Relaxed structures: Ba2TaS2Se2

Films of Ba2TaS2Se2 with (100) faces were cut to different thicknesses. Each has the bulk's composition, and bare surfaces. Indices refer to the conventional cell of the ordered crystal (I4/mmm). The in-plane lattice was held at the bulk's, and all atoms relaxed.

Ba2TaS2Se2 (I4/mmm), relaxed in PBEsol:
{"group": "I4/mmm", "cell": {"a": 4.772, "c": 16.132}, "sites": [["Ba", "4e", 0, 0, 0.3615], ["S", "4c", 0, 0.5, 0], ["Se", "4e", 0, 0, 0.1644], ["Ta", "2a", 0, 0, 0]]}

Ba2TaS2Se2 (I4/mmm), relaxed in r2SCAN+rVV10:
{"group": "I4/mmm", "cell": {"a": 4.8, "c": 16.342}, "sites": [["Ba", "4e", 0, 0, 0.3605], ["S", "4c", 0, 0.5, 0], ["Se", "4e", 0, 0, 0.1636], ["Ta", "2a", 0, 0, 0]]}

The (100) surface of Ba2TaS2Se2 (I4/mmm), 4.8 Å film, relaxed in r2SCAN:
14
Lattice="16.4559 0 0 0 4.8181 0 0 0 15.3861" pbc="T T F"
S 0 0 5.917
Se 5.666 2.409 6.643
Se 10.79 2.409 6.643
Ba 2.422 2.409 6.66
Ba 14.034 2.409 6.66
S 8.228 0 6.827
Ta 8.228 2.409 7.156
Ta 0 0 8.23
S 0 2.409 8.559
Se 2.562 0 8.744
Ba 5.806 0 8.726
Ba 10.65 0 8.726
Se 13.894 0 8.744
S 8.228 2.409 9.469

The (100) surface of Ba2TaS2Se2 (I4/mmm), 4.8 Å film, relaxed in PBEsol:
14
Lattice="16.132 0 0 0 4.7725 0 0 0 15.3861" pbc="T T F"
S 0 0 5.961
Se 5.528 2.386 6.637
Se 10.604 2.386 6.637
Ba 2.335 2.386 6.672
Ba 13.797 2.386 6.672
S 8.066 0 6.773
Ta 8.066 2.386 7.105
Ta 0 0 8.281
S 0 2.386 8.613
Se 2.538 0 8.749
Ba 5.731 0 8.714
Ba 10.401 0 8.714
Se 13.594 0 8.749
S 8.066 2.386 9.426

The (100) surface of Ba2TaS2Se2 (I4/mmm), 7.2 Å film, relaxed in r2SCAN:
21
Lattice="16.4559 0 0 0 4.8181 0 0 0 17.7721" pbc="T T F"
S 0 0 6.338
S 8.228 0 6.343
Se 5.643 2.409 6.457
Se 10.813 2.409 6.457
Ta 8.228 2.409 6.632
Ba 2.273 2.409 6.697
Ba 14.183 2.409 6.697
Ta 0 0 8.886
Se 2.719 0 8.886
Ba 6.005 0 8.886
Ba 10.451 0 8.886
Se 13.737 0 8.886
S 0 2.409 8.886
S 8.228 2.409 8.886
Ba 2.273 2.409 11.075
Ta 8.228 2.409 11.14
Ba 14.183 2.409 11.075
Se 5.643 2.409 11.315
Se 10.813 2.409 11.315
S 0 0 11.434
S 8.228 0 11.429

The (100) surface of Ba2TaS2Se2 (I4/mmm), 7.2 Å film, relaxed in PBEsol:
21
Lattice="16.132 0 0 0 4.7725 0 0 0 17.7721" pbc="T T F"
S 0 0 6.356
S 8.066 0 6.379
Se 5.501 2.386 6.479
Se 10.631 2.386 6.479
Ta 8.066 2.386 6.643
Ba 2.211 2.386 6.73
Ba 13.921 2.386 6.73
Ta 0 0 8.886
Se 2.685 0 8.886
Ba 5.894 0 8.886
Ba 10.238 0 8.886
Se 13.447 0 8.886
S 0 2.386 8.886
S 8.066 2.386 8.886
Ba 2.211 2.386 11.043
Ba 13.921 2.386 11.043
Ta 8.066 2.386 11.129
Se 5.501 2.386 11.293
Se 10.631 2.386 11.293
S 0 0 11.416
S 8.066 0 11.393

The (100) surface of Ba2TaS2Se2 (I4/mmm), 9.5 Å film, relaxed in r2SCAN:
28
Lattice="16.4559 0 0 0 4.8181 0 0 0 20.1582" pbc="T T F"
S 0 0 6.193
Se 5.686 2.409 6.467
Se 10.77 2.409 6.467
S 8.228 0 6.551
Ba 2.344 2.409 6.676
Ba 14.112 2.409 6.676
Ta 8.228 2.409 6.793
Ta 0 0 8.643
S 0 2.409 8.708
Se 2.715 0 8.809
Se 13.741 0 8.809
Ba 5.969 0 8.868
Ba 10.487 0 8.868
S 8.228 2.409 9.074
S 0 0 11.084
Ba 2.259 2.409 11.29
Se 5.513 2.409 11.349
Se 10.943 2.409 11.349
Ba 14.197 2.409 11.29
S 8.228 0 11.45
Ta 8.228 2.409 11.516
Ta 0 0 13.366
Ba 5.884 0 13.482
Ba 10.572 0 13.482
S 0 2.409 13.607
Se 2.542 0 13.691
Se 13.914 0 13.691
S 8.228 2.409 13.965

The (100) surface of Ba2TaS2Se2 (I4/mmm), 9.5 Å film, relaxed in PBEsol:
28
Lattice="16.132 0 0 0 4.7725 0 0 0 20.1582" pbc="T T F"
S 0 0 6.233
Se 5.533 2.386 6.514
Se 10.599 2.386 6.514
S 8.066 0 6.561
Ba 2.282 2.386 6.723
Ba 13.85 2.386 6.723
Ta 8.066 2.386 6.808
Ta 0 0 8.675
S 0 2.386 8.747
Se 2.676 0 8.836
Se 13.456 0 8.836
Ba 5.866 0 8.879
Ba 10.266 0 8.879
S 8.066 2.386 9.073
S 0 0 11.086
Ba 2.2 2.386 11.279
Se 5.39 2.386 11.322
Se 10.742 2.386 11.322
Ba 13.932 2.386 11.279
S 8.066 0 11.411
Ta 8.066 2.386 11.483
Ta 0 0 13.351
Ba 5.784 0 13.435
Ba 10.348 0 13.435
Se 2.533 0 13.644
Se 13.599 0 13.644
S 0 2.386 13.597
S 8.066 2.386 13.925

The (100) surface of Ba2TaS2Se2 (I4/mmm), 11.9 Å film, relaxed in r2SCAN:
35
Lattice="16.4559 0 0 0 4.8181 0 0 0 22.5443" pbc="T T F"
S 0 0 6.324
S 8.228 0 6.338
Se 5.656 2.409 6.381
Se 10.8 2.409 6.381
Ta 8.228 2.409 6.644
Ba 2.3 2.409 6.715
Ba 14.156 2.409 6.715
Ta 0 0 8.829
Ba 5.959 0 8.787
Ba 10.496 0 8.787
S 0 2.409 8.841
Se 2.708 0 8.87
Se 13.748 0 8.87
S 8.228 2.409 8.894
S 0 0 11.272
S 8.228 0 11.272
Ba 2.275 2.409 11.272
Se 5.552 2.409 11.272
Ta 8.228 2.409 11.272
Se 10.904 2.409 11.272
Ba 14.181 2.409 11.272
Ta 0 0 13.715
Se 2.708 0 13.674
Se 13.748 0 13.674
S 0 2.409 13.704
S 8.228 2.409 13.65
Ba 5.959 0 13.757
Ba 10.496 0 13.757
Ba 2.3 2.409 15.83
Ba 14.156 2.409 15.83
Ta 8.228 2.409 15.9
S 0 0 16.221
S 8.228 0 16.206
Se 5.656 2.409 16.163
Se 10.8 2.409 16.163

The (100) surface of Ba2TaS2Se2 (I4/mmm), 11.9 Å film, relaxed in PBEsol:
35
Lattice="16.132 0 0 0 4.7725 0 0 0 22.5443" pbc="T T F"
S 0 0 6.371
S 8.066 0 6.373
Se 5.513 2.386 6.44
Se 10.619 2.386 6.44
Ta 8.066 2.386 6.666
Ba 2.238 2.386 6.773
Ba 13.894 2.386 6.773
Ba 5.862 0 8.82
Ba 10.27 0 8.82
Ta 0 0 8.869
Se 2.678 0 8.9
Se 13.454 0 8.9
S 0 2.386 8.883
S 8.066 2.386 8.913
S 0 0 11.272
S 8.066 0 11.272
Ba 2.218 2.386 11.272
Se 5.423 2.386 11.272
Ta 8.066 2.386 11.272
Se 10.709 2.386 11.272
Ba 13.914 2.386 11.272
Se 2.678 0 13.644
Se 13.454 0 13.644
S 8.066 2.386 13.632
Ta 0 0 13.676
Ba 5.862 0 13.724
Ba 10.27 0 13.724
S 0 2.386 13.662
Ba 2.238 2.386 15.772
Ba 13.894 2.386 15.772
Ta 8.066 2.386 15.879
Se 5.513 2.386 16.105
Se 10.619 2.386 16.105
S 0 0 16.173
S 8.066 0 16.171

The (100) surface of Ba2TaS2Se2 (I4/mmm), 11.9 Å film, relaxed in r2SCAN+rVV10:
35
Lattice="16.3425 0 0 0 4.8001 0 0 0 22.5443" pbc="T T F"
S 0 0 6.335
S 8.171 0 6.343
Se 5.601 2.4 6.403
Se 10.741 2.4 6.403
Ba 2.288 2.4 6.725
Ta 8.171 2.4 6.651
Ba 14.055 2.4 6.725
Ta 0 0 8.841
Ba 5.921 0 8.806
Ba 10.422 0 8.806
Se 2.698 0 8.886
Se 13.644 0 8.886
S 0 2.4 8.853
S 8.171 2.4 8.899
S 0 0 11.272
S 8.171 0 11.272
Ba 2.257 2.4 11.272
Se 5.503 2.4 11.272
Ta 8.171 2.4 11.272
Se 10.84 2.4 11.272
Ba 14.086 2.4 11.272
S 8.171 2.4 13.645
Ta 0 0 13.704
Se 2.698 0 13.659
Ba 5.921 0 13.738
Ba 10.422 0 13.738
Se 13.644 0 13.659
S 0 2.4 13.691
Ba 2.288 2.4 15.819
Ba 14.055 2.4 15.819
Ta 8.171 2.4 15.894
Se 5.601 2.4 16.141
Se 10.741 2.4 16.141
S 0 0 16.209
S 8.171 0 16.201
